Relaxed structures from a DFT study of N2H4 adsorbed on Ru(0001) precovered with 1.3 (Cp) per nm²

They can include metastable forms and reference structures, such as a clean host or a free molecule. Learned potentials proposed many of the starting structures, and made any amorphous part.

A slab (C10H14N2Ru100), relaxed in rev-vdW-DF2 with the first 50 atoms held:
126
Lattice="13.5531 0 0 -6.7765 11.7373 0 0 0 22.5" pbc="T T F"
Ru 0 1.565 6
Ru 2.711 1.565 6
Ru 5.421 1.565 6
Ru 8.132 1.565 6
Ru 10.842 1.565 6
Ru -1.355 3.912 6
Ru 1.355 3.912 6
Ru 4.066 3.912 6
Ru 6.777 3.912 6
Ru 9.487 3.912 6
Ru -2.711 6.26 6
Ru 0 6.26 6
Ru 2.711 6.26 6
Ru 5.421 6.26 6
Ru 8.132 6.26 6
Ru -4.066 8.607 6
Ru -1.355 8.607 6
Ru 1.355 8.607 6
Ru 4.066 8.607 6
Ru 6.776 8.607 6
Ru -5.421 10.955 6
Ru -2.711 10.955 6
Ru 0 10.955 6
Ru 2.711 10.955 6
Ru 5.421 10.955 6
Ru 1.355 0.782 8.138
Ru 4.066 0.782 8.138
Ru 6.777 0.782 8.138
Ru 9.487 0.782 8.138
Ru 12.198 0.782 8.138
Ru 0 3.13 8.138
Ru 2.711 3.13 8.138
Ru 5.421 3.13 8.138
Ru 8.132 3.13 8.138
Ru 10.843 3.13 8.138
Ru -1.355 5.477 8.138
Ru 1.355 5.477 8.138
Ru 4.066 5.477 8.138
Ru 6.777 5.477 8.138
Ru 9.487 5.477 8.138
Ru -2.711 7.825 8.138
Ru 0 7.825 8.138
Ru 2.711 7.825 8.138
Ru 5.421 7.825 8.138
Ru 8.132 7.825 8.138
Ru -4.066 10.172 8.138
Ru -1.355 10.172 8.138
Ru 1.355 10.172 8.138
Ru 4.066 10.172 8.138
Ru 6.777 10.172 8.138
Ru -0.001 1.57 10.256
Ru 2.705 1.563 10.281
Ru 5.416 1.572 10.283
Ru 8.127 1.571 10.277
Ru 10.845 1.568 10.27
Ru -1.354 3.912 10.268
Ru 1.352 3.91 10.273
Ru 4.061 3.916 10.266
Ru 6.778 3.918 10.266
Ru 9.489 3.912 10.283
Ru -2.711 6.258 10.274
Ru -0.006 6.265 10.285
Ru 2.713 6.259 10.282
Ru 5.427 6.262 10.278
Ru 8.136 6.261 10.288
Ru -4.07 8.601 10.263
Ru -1.354 8.606 10.266
Ru 1.36 8.603 10.277
Ru 4.064 8.604 10.257
Ru 6.78 8.604 10.269
Ru -0.006 10.947 10.268
Ru -5.432 10.954 10.271
Ru -2.711 10.955 10.279
Ru 2.711 10.955 10.271
Ru 5.419 10.959 10.266
Ru 4.039 0.732 12.323
Ru 1.362 0.789 12.319
Ru 9.496 0.848 12.306
Ru -0.022 3.147 12.329
Ru 5.429 3.125 12.349
Ru 8.172 3.136 12.339
Ru 10.845 3.154 12.339
Ru -1.355 5.479 12.342
Ru 1.314 5.495 12.323
Ru 6.818 5.514 12.342
Ru 9.486 5.468 12.342
Ru -2.71 7.827 12.342
Ru -0.002 7.811 12.339
Ru 2.694 7.824 12.33
Ru 5.439 7.813 12.328
Ru 8.16 7.801 12.337
Ru -1.409 10.145 12.314
Ru -4.05 10.167 12.33
Ru 6.778 0.755 12.367
Ru 12.206 0.795 12.439
Ru 2.698 3.13 12.429
Ru 4.056 5.498 12.385
Ru 1.34 10.177 12.376
Ru 4.058 10.171 12.355
Ru 6.789 10.16 12.392
C 11.53 0.159 14.523
N 7.153 0.282 14.49
C 12.956 0.323 14.549
C 3.642 2.796 14.53
C 5.05 3.228 14.47
C 5.03 4.688 14.464
C 3.668 5.15 14.525
C 5.729 9.757 14.469
C 4.438 10.453 14.46
N 0.879 10.639 14.487
C 6.796 10.719 14.528
C 2.802 3.955 14.557
H 0.074 10.017 14.665
H 7.931 0.904 14.753
H 5.892 5.292 14.764
H 5.838 8.717 14.792
H 10.84 0.903 14.925
H 3.339 1.815 14.9
H -0.097 1.194 14.975
H 5.84 2.694 15.004
H 1.792 3.972 14.968
H 3.373 6.1 14.971
H 3.607 10.026 15.031
H -5.778 10.511 14.96
H 6.38 0.382 15.163
H 1.581 10.503 15.228

A slab (C10H14N2Ru100), relaxed in rev-vdW-DF2 with the first 50 atoms held:
126
Lattice="13.5531 0 0 -6.7765 11.7373 0 0 0 22.5" pbc="T T F"
Ru 0 1.565 6
Ru 2.711 1.565 6
Ru 5.421 1.565 6
Ru 8.132 1.565 6
Ru 10.842 1.565 6
Ru -1.355 3.912 6
Ru 1.355 3.912 6
Ru 4.066 3.912 6
Ru 6.777 3.912 6
Ru 9.487 3.912 6
Ru -2.711 6.26 6
Ru 0 6.26 6
Ru 2.711 6.26 6
Ru 5.421 6.26 6
Ru 8.132 6.26 6
Ru -4.066 8.607 6
Ru -1.355 8.607 6
Ru 1.355 8.607 6
Ru 4.066 8.607 6
Ru 6.776 8.607 6
Ru -5.421 10.955 6
Ru -2.711 10.955 6
Ru 0 10.955 6
Ru 2.711 10.955 6
Ru 5.421 10.955 6
Ru 1.355 0.782 8.138
Ru 4.066 0.782 8.138
Ru 6.777 0.782 8.138
Ru 9.487 0.782 8.138
Ru 12.198 0.782 8.138
Ru 0 3.13 8.138
Ru 2.711 3.13 8.138
Ru 5.421 3.13 8.138
Ru 8.132 3.13 8.138
Ru 10.843 3.13 8.138
Ru -1.355 5.477 8.138
Ru 1.355 5.477 8.138
Ru 4.066 5.477 8.138
Ru 6.777 5.477 8.138
Ru 9.487 5.477 8.138
Ru -2.711 7.825 8.138
Ru 0 7.825 8.138
Ru 2.711 7.825 8.138
Ru 5.421 7.825 8.138
Ru 8.132 7.825 8.138
Ru -4.066 10.172 8.138
Ru -1.355 10.172 8.138
Ru 1.355 10.172 8.138
Ru 4.066 10.172 8.138
Ru 6.777 10.172 8.138
Ru 6.778 3.92 10.247
Ru 0 1.566 10.257
Ru 2.712 1.566 10.287
Ru 5.425 1.564 10.277
Ru 8.129 1.564 10.264
Ru 10.836 1.564 10.265
Ru -1.347 3.912 10.276
Ru 1.363 3.906 10.284
Ru 4.063 3.912 10.276
Ru 9.487 3.914 10.271
Ru -2.706 6.265 10.27
Ru -0.003 6.258 10.257
Ru 2.71 6.259 10.269
Ru 5.418 6.26 10.279
Ru 8.131 6.263 10.277
Ru -4.068 8.605 10.277
Ru -1.355 8.611 10.28
Ru 1.351 8.606 10.272
Ru 4.072 8.608 10.27
Ru 6.781 8.609 10.277
Ru -5.425 10.954 10.272
Ru -2.707 10.955 10.285
Ru 0 10.951 10.273
Ru 2.707 10.951 10.28
Ru 5.423 10.954 10.254
Ru 4.071 0.769 12.322
Ru 9.497 0.755 12.32
Ru -0.014 3.146 12.334
Ru 8.14 3.132 12.35
Ru 10.863 3.148 12.32
Ru 2.714 3.151 12.327
Ru -1.401 5.451 12.315
Ru 4.056 5.497 12.333
Ru 6.772 5.513 12.333
Ru 9.513 5.492 12.336
Ru -2.729 7.824 12.339
Ru 5.422 7.788 12.334
Ru 8.147 7.787 12.335
Ru 2.772 7.85 12.316
Ru -4.035 10.154 12.328
Ru -1.362 10.151 12.334
Ru 1.377 10.153 12.332
Ru 4.036 10.159 12.332
Ru 6.783 0.748 12.435
Ru 1.379 0.787 12.428
Ru 12.197 0.787 12.357
Ru 5.412 3.132 12.395
Ru 1.357 5.486 12.382
Ru 0.003 7.813 12.38
Ru 6.787 10.145 12.407
C 1.369 0.012 14.535
C 12.615 0.557 14.473
C 0.429 1.098 14.509
C 6.123 1.196 14.542
C 7.549 1.353 14.517
C 5.513 2.542 14.513
C 7.873 2.788 14.47
C 6.595 3.497 14.461
N 0.952 5.976 14.485
N 0.397 7.343 14.479
C 7.374 10.487 14.525
C 5.979 10.834 14.489
H 6.498 4.538 14.779
H 0.197 5.333 14.766
H 1.143 7.991 14.768
H 5.181 10.168 14.825
H 8.248 0.604 14.894
H 0.653 2.101 14.874
H 2.366 0.083 14.971
H 5.618 0.329 14.969
H 11.8 1.051 15.009
H 4.553 2.761 14.983
H 8.744 3.199 14.986
H 7.755 9.561 14.955
H 1.739 5.907 15.145
H -0.402 7.414 15.124

A slab (C10H14N2Ru100), relaxed in rev-vdW-DF2 with the first 50 atoms held:
126
Lattice="13.5531 0 0 -6.7765 11.7373 0 0 0 22.5" pbc="T T F"
Ru 0 1.565 6
Ru 2.711 1.565 6
Ru 5.421 1.565 6
Ru 8.132 1.565 6
Ru 10.842 1.565 6
Ru -1.355 3.912 6
Ru 1.355 3.912 6
Ru 4.066 3.912 6
Ru 6.777 3.912 6
Ru 9.487 3.912 6
Ru -2.711 6.26 6
Ru 0 6.26 6
Ru 2.711 6.26 6
Ru 5.421 6.26 6
Ru 8.132 6.26 6
Ru -4.066 8.607 6
Ru -1.355 8.607 6
Ru 1.355 8.607 6
Ru 4.066 8.607 6
Ru 6.776 8.607 6
Ru -5.421 10.955 6
Ru -2.711 10.955 6
Ru 0 10.955 6
Ru 2.711 10.955 6
Ru 5.421 10.955 6
Ru 1.355 0.782 8.138
Ru 4.066 0.782 8.138
Ru 6.777 0.782 8.138
Ru 9.487 0.782 8.138
Ru 12.198 0.782 8.138
Ru 0 3.13 8.138
Ru 2.711 3.13 8.138
Ru 5.421 3.13 8.138
Ru 8.132 3.13 8.138
Ru 10.843 3.13 8.138
Ru -1.355 5.477 8.138
Ru 1.355 5.477 8.138
Ru 4.066 5.477 8.138
Ru 6.777 5.477 8.138
Ru 9.487 5.477 8.138
Ru -2.711 7.825 8.138
Ru 0 7.825 8.138
Ru 2.711 7.825 8.138
Ru 5.421 7.825 8.138
Ru 8.132 7.825 8.138
Ru -4.066 10.172 8.138
Ru -1.355 10.172 8.138
Ru 1.355 10.172 8.138
Ru 4.066 10.172 8.138
Ru 6.777 10.172 8.138
Ru -0.001 10.955 10.248
Ru 0 1.558 10.273
Ru 2.703 1.566 10.26
Ru 5.423 1.572 10.267
Ru 8.136 1.567 10.258
Ru 10.841 1.565 10.285
Ru -1.355 3.917 10.284
Ru 1.358 3.911 10.264
Ru 4.073 3.918 10.273
Ru 6.78 3.916 10.287
Ru 9.487 3.917 10.264
Ru -2.713 6.261 10.273
Ru -0.003 6.261 10.282
Ru 2.715 6.261 10.273
Ru 5.422 6.264 10.278
Ru 8.131 6.264 10.274
Ru -4.071 8.605 10.285
Ru -1.354 8.602 10.267
Ru 1.355 8.608 10.279
Ru 4.066 8.608 10.275
Ru 6.777 8.607 10.275
Ru -5.425 10.953 10.267
Ru -2.714 10.957 10.277
Ru 2.708 10.953 10.272
Ru 5.423 10.955 10.269
Ru 4.065 0.769 12.344
Ru 6.794 0.787 12.345
Ru 12.211 0.782 12.33
Ru -0.029 3.124 12.317
Ru 10.859 3.126 12.327
Ru 5.456 3.172 12.334
Ru 8.133 3.165 12.335
Ru 1.374 5.496 12.323
Ru 4.072 5.507 12.34
Ru 6.777 5.479 12.344
Ru 9.461 5.478 12.329
Ru -2.713 7.845 12.33
Ru 0.006 7.812 12.329
Ru 2.716 7.793 12.334
Ru 5.427 7.822 12.341
Ru 8.131 7.824 12.345
Ru -4.073 10.129 12.326
Ru -1.37 10.131 12.327
Ru 4.099 10.159 12.328
Ru 6.76 10.161 12.336
Ru 1.348 0.776 12.436
Ru 9.515 0.787 12.419
Ru 2.695 3.148 12.366
Ru -1.367 5.483 12.399
Ru 1.358 10.147 12.407
C 3.803 2.152 14.435
C 9.497 0.008 14.533
C 2.233 0.411 14.542
C 7.203 0.595 14.461
C 3.676 0.707 14.476
C 8.58 1.11 14.504
C 2.487 2.757 14.499
C 1.928 10.497 14.524
C 0.54 10.87 14.484
C 1.516 1.65 14.557
N -1.377 5.504 14.585
H 4.715 2.691 14.716
H -0.267 10.216 14.825
H 8.817 2.111 14.871
H -1.877 3.605 14.898
H -0.406 5.448 14.912
H -1.723 6.424 14.885
H -4.936 11.211 14.937
H 4.412 0.062 14.958
H 10.5 0.063 14.957
H 6.41 1.106 15.013
H 0.512 1.764 14.966
H 2.317 3.714 14.994
H 10.442 4.644 15.043
H 2.291 9.568 14.964
N -2.132 4.505 15.343

A slab (C10H14N2Ru100), relaxed in rev-vdW-DF2 with the first 50 atoms held:
126
Lattice="13.5531 0 0 -6.7765 11.7373 0 0 0 22.5" pbc="T T F"
Ru 0 1.565 6
Ru 2.711 1.565 6
Ru 5.421 1.565 6
Ru 8.132 1.565 6
Ru 10.842 1.565 6
Ru -1.355 3.912 6
Ru 1.355 3.912 6
Ru 4.066 3.912 6
Ru 6.777 3.912 6
Ru 9.487 3.912 6
Ru -2.711 6.26 6
Ru 0 6.26 6
Ru 2.711 6.26 6
Ru 5.421 6.26 6
Ru 8.132 6.26 6
Ru -4.066 8.607 6
Ru -1.355 8.607 6
Ru 1.355 8.607 6
Ru 4.066 8.607 6
Ru 6.776 8.607 6
Ru -5.421 10.955 6
Ru -2.711 10.955 6
Ru 0 10.955 6
Ru 2.711 10.955 6
Ru 5.421 10.955 6
Ru 1.355 0.782 8.138
Ru 4.066 0.782 8.138
Ru 6.777 0.782 8.138
Ru 9.487 0.782 8.138
Ru 12.198 0.782 8.138
Ru 0 3.13 8.138
Ru 2.711 3.13 8.138
Ru 5.421 3.13 8.138
Ru 8.132 3.13 8.138
Ru 10.843 3.13 8.138
Ru -1.355 5.477 8.138
Ru 1.355 5.477 8.138
Ru 4.066 5.477 8.138
Ru 6.777 5.477 8.138
Ru 9.487 5.477 8.138
Ru -2.711 7.825 8.138
Ru 0 7.825 8.138
Ru 2.711 7.825 8.138
Ru 5.421 7.825 8.138
Ru 8.132 7.825 8.138
Ru -4.066 10.172 8.138
Ru -1.355 10.172 8.138
Ru 1.355 10.172 8.138
Ru 4.066 10.172 8.138
Ru 6.777 10.172 8.138
Ru -0.002 1.562 10.279
Ru 2.71 1.559 10.277
Ru 5.422 1.564 10.261
Ru 8.135 1.567 10.266
Ru 10.847 1.56 10.284
Ru -1.359 3.91 10.257
Ru 1.35 3.916 10.286
Ru 4.069 3.907 10.276
Ru 6.782 3.916 10.265
Ru 9.491 3.915 10.291
Ru -2.718 6.263 10.262
Ru -0.001 6.265 10.253
Ru 2.708 6.261 10.281
Ru 5.427 6.26 10.265
Ru 8.134 6.258 10.286
Ru -4.069 8.608 10.276
Ru -1.355 8.606 10.287
Ru 1.356 8.61 10.276
Ru 4.068 8.615 10.269
Ru 6.773 8.604 10.256
Ru -5.421 10.959 10.269
Ru -2.71 10.956 10.265
Ru 0.003 10.962 10.27
Ru 2.71 10.954 10.265
Ru 5.418 10.958 10.281
Ru 1.357 0.752 12.329
Ru 6.798 0.768 12.346
Ru 9.521 0.772 12.335
Ru 12.19 0.762 12.338
Ru 2.697 3.123 12.311
Ru 10.813 3.109 12.334
Ru 8.173 3.162 12.341
Ru 4.098 5.505 12.323
Ru 6.774 5.489 12.335
Ru 9.474 5.474 12.336
Ru -2.711 7.842 12.333
Ru 2.739 7.848 12.335
Ru 5.376 7.797 12.312
Ru -0.002 7.861 12.333
Ru -1.363 10.128 12.328
Ru 1.378 10.147 12.334
Ru -4.032 10.189 12.319
Ru 4.04 10.18 12.34
Ru 4.063 0.775 12.439
Ru 0.008 3.102 12.424
Ru 5.419 3.151 12.38
Ru -1.362 5.48 12.354
Ru 1.378 5.486 12.407
Ru 8.132 7.836 12.378
Ru 6.782 10.157 12.38
C 5.058 0.42 14.53
C 6.463 0.848 14.476
C 6.45 2.304 14.453
C 5.087 2.777 14.517
C 0.67 3.491 14.525
C -0.741 3.767 14.504
C 1.383 4.791 14.515
C -0.95 5.22 14.469
C 0.385 5.829 14.484
N 7.716 8.297 14.482
N 7.115 9.646 14.485
C 4.218 1.583 14.556
H 7.314 2.912 14.743
H 0.563 6.849 14.831
H 6.993 7.623 14.773
H -5.734 10.31 14.833
H -1.5 3.073 14.869
H -2.019 11.176 14.897
H 7.261 0.284 14.962
H 3.221 1.595 14.997
H 1.092 2.591 14.974
H 4.814 3.722 14.99
H 2.369 4.927 14.963
H -1.786 5.682 15.001
H 8.514 8.257 15.131
H 6.282 9.667 15.089
